Relaxed structures from a DFT study of the etch step (*O)2SiF2 + Cl(g) → (*O)SiClF2 + *O• (Cl• breaking the Si-O back bond, from the Si side; once the site has reacted with 1 HF) on amorphous SiO2 with 4.1 F per nm²

They can include metastable forms and reference structures, such as a clean host or a free molecule. Learned potentials proposed many of the starting structures, and made any amorphous part.

A slab (ClF7H7O54Si29, net moment 1 μB), relaxed in r2SCAN+rVV10 with the first 34 atoms held:
98
Lattice="12.0481 0 0 -0.1842 12.0409 0 0 0 25" pbc="T T F"
H 6.495 8.504 6
H 1.397 2.37 6.221
H 5.891 4.253 6.189
H 11.44 11.547 6.235
O 0.269 11.591 6.618
O 0.771 2.226 6.933
O 8.161 3.645 7.092
H 10.633 4.226 7.212
Si 6.606 3.958 7.436
Si 6.571 8.685 7.449
Si 0.771 0.764 7.654
O 7.192 10.182 7.744
H 2.94 4.14 7.884
Si 9.444 3.98 8.027
O 5.941 2.668 8.148
O 7.549 7.546 8.092
O 5.076 8.57 8.086
O 2.237 0.405 8.21
O 6.488 5.182 8.481
O 9.145 0.083 8.704
O 11.695 0.874 8.784
O 9.067 5.368 8.81
O 3.884 10.753 8.875
O 9.703 2.679 8.951
Si 7.654 6.183 8.968
Si 7.948 10.878 9.001
Si 3.326 0.06 9.347
Si 10.2 1.178 9.301
Si 4.285 9.267 9.312
O 8.806 9.659 9.647
O 2.968 8.441 9.835
O 6.863 11.426 10.101
O 5.329 9.28 10.562
O 2.308 11.819 10.685
Si 2.941 4.273 9.352
O 2.973 5.869 9.504
Si 5.337 2.517 9.637
O 4.483 1.146 9.657
O 4.308 3.699 10.004
O 1.704 3.588 10.177
O 7.354 6.481 10.525
O 6.592 2.676 10.644
Si 2.866 7.027 10.597
O 10.246 1.038 10.904
Si 9.287 9.535 11.194
O 1.453 6.803 11.359
O 10.843 9.881 11.375
O 4.164 7.048 11.579
Si 1.262 3.257 11.716
Si 7.166 11.542 11.708
O 11.699 3.075 11.768
O 9.003 8.063 11.776
O 9.033 3.145 11.881
Si 4.995 8.413 11.928
Si 10.365 2.2 12.032
Si 7.521 2.56 11.961
Si 7.697 7.13 11.958
O 8.434 10.611 12.04
Si 2.041 0.281 12.145
O 7.706 0.986 12.192
O 2.01 1.905 12.23
O 0.347 11.8 12.315
O 6.432 7.979 12.523
O 1.66 4.528 12.661
Si 11.639 10.425 12.67
Si 1.22 6.086 12.797
O 6.007 11.098 12.75
O 4.035 9.253 12.915
O 8.053 5.982 13.03
O 0.617 9.247 13.078
O 6.774 3.276 13.206
O 2.764 11.597 13.271
F 4.627 1.877 13.418
F 4.466 4.411 13.391
O 11.735 6.145 13.358
O 10.413 1.488 13.472
O 2.024 7.06 13.839
Si 5.332 3.205 13.899
O 10.634 10.849 13.871
Si 3.431 10.308 13.988
Si 1.295 8.449 14.323
Si 6.122 11.108 14.384
Si 10.529 0.266 14.519
Si 8.526 5.767 14.543
F 9.025 4.286 14.726
F 7.107 9.967 14.818
Si 11.329 6.593 14.879
O 2.379 9.483 14.924
O 4.634 10.831 14.935
O 6.784 0.501 15.031
O 9.73 6.76 14.952
O 0.072 7.956 15.283
O 9.174 0.105 15.389
F 11.746 0.622 15.46
F 7.32 5.997 15.514
H 8.772 0.877 15.797
Cl 5.413 3.261 15.895
F 11.763 5.454 15.875

A slab (ClF7H7O54Si29, net moment 1 μB), relaxed in r2SCAN+rVV10 with the first 34 atoms held:
98
Lattice="12.0481 0 0 -0.1842 12.0409 0 0 0 25" pbc="T T F"
H 6.495 8.504 6
H 1.397 2.37 6.221
H 5.891 4.253 6.189
H 11.44 11.547 6.235
O 0.269 11.591 6.618
O 0.771 2.226 6.933
O 8.161 3.645 7.092
H 10.633 4.226 7.212
Si 6.606 3.958 7.436
Si 6.571 8.685 7.449
Si 0.771 0.764 7.654
O 7.192 10.182 7.744
H 2.94 4.14 7.884
Si 9.444 3.98 8.027
O 5.941 2.668 8.148
O 7.549 7.546 8.092
O 5.076 8.57 8.086
O 2.237 0.405 8.21
O 6.488 5.182 8.481
O 9.145 0.083 8.704
O 11.695 0.874 8.784
O 9.067 5.368 8.81
O 3.884 10.753 8.875
O 9.703 2.679 8.951
Si 7.654 6.183 8.968
Si 7.948 10.878 9.001
Si 3.326 0.06 9.347
Si 10.2 1.178 9.301
Si 4.285 9.267 9.312
O 8.806 9.659 9.647
O 2.968 8.441 9.835
O 6.863 11.426 10.101
O 5.329 9.28 10.562
O 2.308 11.819 10.685
Si 2.942 4.275 9.351
O 2.977 5.871 9.499
Si 5.338 2.517 9.635
O 4.484 1.145 9.663
O 4.313 3.701 9.986
O 1.712 3.593 10.19
O 7.36 6.46 10.536
O 6.592 2.674 10.644
Si 2.867 7.025 10.595
O 10.247 1.035 10.904
Si 9.282 9.529 11.197
O 1.452 6.797 11.353
O 10.834 9.889 11.389
O 4.164 7.049 11.579
Si 1.27 3.255 11.727
Si 7.16 11.538 11.708
O 11.71 3.053 11.776
O 9.008 8.048 11.766
O 9.038 3.145 11.894
Si 4.991 8.417 11.925
Si 10.367 2.191 12.04
Si 7.527 2.549 11.955
Si 7.691 7.133 11.963
O 8.405 10.581 12.049
Si 2.047 0.28 12.147
O 7.735 0.978 12.171
O 2.037 1.907 12.238
O 0.355 11.799 12.323
O 6.433 8.004 12.511
O 1.64 4.531 12.678
Si 11.639 10.425 12.682
Si 1.213 6.093 12.796
O 5.982 11.148 12.753
F 4.414 4.239 12.857
O 4.031 9.257 12.907
O 7.999 6.033 13.105
O 0.618 9.245 13.083
O 6.767 3.228 13.205
O 2.787 11.608 13.27
O 11.73 6.173 13.355
O 10.399 1.487 13.483
O 2.036 7.062 13.828
Si 5.397 3.619 13.909
O 10.642 10.854 13.885
Si 3.444 10.309 13.989
Si 1.31 8.449 14.324
Si 6.121 11.159 14.39
Si 10.589 0.28 14.544
Si 8.357 6.116 14.674
Cl 4.502 2.026 14.768
F 7.147 10.052 14.815
Si 11.314 6.627 14.871
O 9.738 6.899 14.927
O 2.39 9.489 14.922
O 4.645 10.824 14.939
O 6.838 0.539 15.021
F 5.655 4.703 15.008
F 8.491 4.649 15.217
O 0.109 7.95 15.301
F 11.894 0.63 15.364
O 9.317 0.149 15.521
F 7.244 6.875 15.466
H 8.782 0.918 15.736
F 11.669 5.455 15.859
